Relaxed structures: LiIn5S4Se4

A uniaxial stress strained LiIn5S4Se4 along [110]. Positive strain is tensile. Indices refer to the conventional cell of the ordered crystal (P-42m). The atoms and the rest of the lattice relaxed, so that the only stress is the imposed one.

LiIn5S4Se4 (P-42m), relaxed in r2SCAN (VASP):
{"group": "P-42m", "cell": {"a": 5.698, "c": 11.603}, "sites": [["In", "1b", 0.5, 0.5, 0.5], ["In", "4m", 0, 0.5, 0.2324], ["Li", "1a", 0, 0, 0], ["S", "4n", 0.2555, 0.2555, 0.8866], ["Se", "4n", 0.2264, 0.2264, 0.3801]]}

LiIn5S4Se4 (P-42m), -2% uniaxial strain along [110], relaxed in r2SCAN (VASP):
{"group": "Cmm2", "cell": {"a": 7.897, "b": 8.046, "c": 11.751}, "sites": [["In", "2b", 0, 0.5, 0.4987], ["In", "4c", 0.25, 0.25, 0.2322], ["In", "4c", 0.25, 0.25, 0.7662], ["Li", "2a", 0, 0, 0.9986], ["S", "4d", 0.2432, 0.5, 0.1147], ["S", "4e", 0, 0.2563, 0.8869], ["Se", "4d", 0.2244, 0, 0.6203], ["Se", "4e", 0, 0.2255, 0.381]]}

LiIn5S4Se4 (P-42m), -2% uniaxial strain along [110], relaxed in PBEsol (GPAW):
{"group": "Cmm2", "cell": {"a": 7.807, "b": 7.953, "c": 11.575}, "sites": [["In", "2b", 0, 0.5, 0.4987], ["In", "4c", 0.25, 0.25, 0.2322], ["In", "4c", 0.25, 0.25, 0.7662], ["Li", "2a", 0, 0, 0.9987], ["S", "4d", 0.2364, 0.5, 0.1114], ["S", "4e", 0, 0.2631, 0.8902], ["Se", "4d", 0.2176, 0, 0.6177], ["Se", "4e", 0, 0.219, 0.3837]]}

LiIn5S4Se4 (P-42m), -1% uniaxial strain along [110], relaxed in r2SCAN (VASP):
{"group": "Cmm2", "cell": {"a": 7.977, "b": 8.051, "c": 11.681}, "sites": [["In", "2b", 0, 0.5, 0.4993], ["In", "4c", 0.25, 0.25, 0.2323], ["In", "4c", 0.25, 0.25, 0.7669], ["Li", "2a", 0, 0, 0.9994], ["S", "4d", 0.2438, 0.5, 0.1141], ["S", "4e", 0, 0.2558, 0.8867], ["Se", "4d", 0.2254, 0, 0.6201], ["Se", "4e", 0, 0.226, 0.3806]]}

LiIn5S4Se4 (P-42m), -1% uniaxial strain along [110], relaxed in PBEsol (GPAW):
{"group": "Cmm2", "cell": {"a": 7.886, "b": 7.959, "c": 11.501}, "sites": [["In", "2b", 0, 0.5, 0.4994], ["In", "4c", 0.25, 0.25, 0.2323], ["In", "4c", 0.25, 0.25, 0.7669], ["Li", "2a", 0, 0, 0.9994], ["S", "4d", 0.237, 0.5, 0.1106], ["S", "4e", 0, 0.2627, 0.8901], ["Se", "4d", 0.2187, 0, 0.6174], ["Se", "4e", 0, 0.2194, 0.3832]]}

LiIn5S4Se4 (P-42m), +1% uniaxial strain along [110], relaxed in r2SCAN (VASP):
{"group": "Cmm2", "cell": {"a": 8.066, "b": 8.139, "c": 11.53}, "sites": [["In", "2b", 0, 0.5, 0.4994], ["In", "4c", 0.25, 0.25, 0.2316], ["In", "4c", 0.25, 0.25, 0.7675], ["Li", "2a", 0, 0, 0.9998], ["S", "4d", 0.2448, 0.5, 0.1136], ["S", "4e", 0, 0.2546, 0.8872], ["Se", "4d", 0.2269, 0, 0.6203], ["Se", "4e", 0, 0.2276, 0.3803]]}

LiIn5S4Se4 (P-42m), +1% uniaxial strain along [110], relaxed in PBEsol (GPAW):
{"group": "Cmm2", "cell": {"a": 7.973, "b": 8.046, "c": 11.351}, "sites": [["In", "2b", 0, 0.5, 0.4994], ["In", "4c", 0.25, 0.25, 0.2316], ["In", "4c", 0.25, 0.25, 0.7676], ["Li", "2a", 0, 0, 0.9994], ["S", "4d", 0.2381, 0.5, 0.1101], ["S", "4e", 0, 0.2616, 0.8907], ["Se", "4d", 0.2203, 0, 0.6176], ["Se", "4e", 0, 0.2211, 0.3831]]}

LiIn5S4Se4 (P-42m), +2% uniaxial strain along [110], relaxed in r2SCAN (VASP):
{"group": "Cmm2", "cell": {"a": 8.073, "b": 8.219, "c": 11.455}, "sites": [["In", "2b", 0, 0.5, 0.4988], ["In", "4c", 0.25, 0.25, 0.2309], ["In", "4c", 0.25, 0.25, 0.7674], ["Li", "2a", 0, 0, 0.9991], ["S", "4d", 0.2452, 0.5, 0.1137], ["S", "4e", 0, 0.2538, 0.8878], ["Se", "4d", 0.2273, 0, 0.6207], ["Se", "4e", 0, 0.2288, 0.3805]]}

LiIn5S4Se4 (P-42m), +2% uniaxial strain along [110], relaxed in PBEsol (GPAW):
{"group": "Cmm2", "cell": {"a": 7.982, "b": 8.125, "c": 11.266}, "sites": [["In", "2b", 0, 0.5, 0.4989], ["In", "4c", 0.25, 0.25, 0.2307], ["In", "4c", 0.25, 0.25, 0.7677], ["Li", "2a", 0, 0, 0.9989], ["S", "4d", 0.2384, 0.5, 0.1099], ["S", "4e", 0, 0.2609, 0.8916], ["Se", "4d", 0.2207, 0, 0.618], ["Se", "4e", 0, 0.2225, 0.3833]]}

LiIn5S4Se4 (P-42m), +2% uniaxial strain along [110], other dimensions held, relaxed in r2SCAN (VASP):
{"group": "Cmm2", "cell": {"a": 8.058, "b": 8.219, "c": 11.604}, "sites": [["In", "2b", 0, 0.5, 0.4986], ["In", "4c", 0.25, 0.25, 0.2322], ["In", "4c", 0.25, 0.25, 0.766], ["Li", "2a", 0, 0, 0.9993], ["S", "4d", 0.2462, 0.5, 0.1161], ["S", "4e", 0, 0.2525, 0.8854], ["Se", "4d", 0.2279, 0, 0.6207], ["Se", "4e", 0, 0.2295, 0.3806]]}

LiIn5S4Se4 (P-42m), +2% uniaxial strain along [110], other dimensions held, relaxed in PBEsol (GPAW):
{"group": "Cmm2", "cell": {"a": 7.966, "b": 8.125, "c": 11.426}, "sites": [["In", "2b", 0, 0.5, 0.4987], ["In", "4c", 0.25, 0.25, 0.2321], ["In", "4c", 0.25, 0.25, 0.7661], ["Li", "2a", 0, 0, 0.9989], ["S", "4d", 0.2396, 0.5, 0.1127], ["S", "4e", 0, 0.2594, 0.889], ["Se", "4d", 0.2213, 0, 0.6181], ["Se", "4e", 0, 0.2232, 0.3833]]}
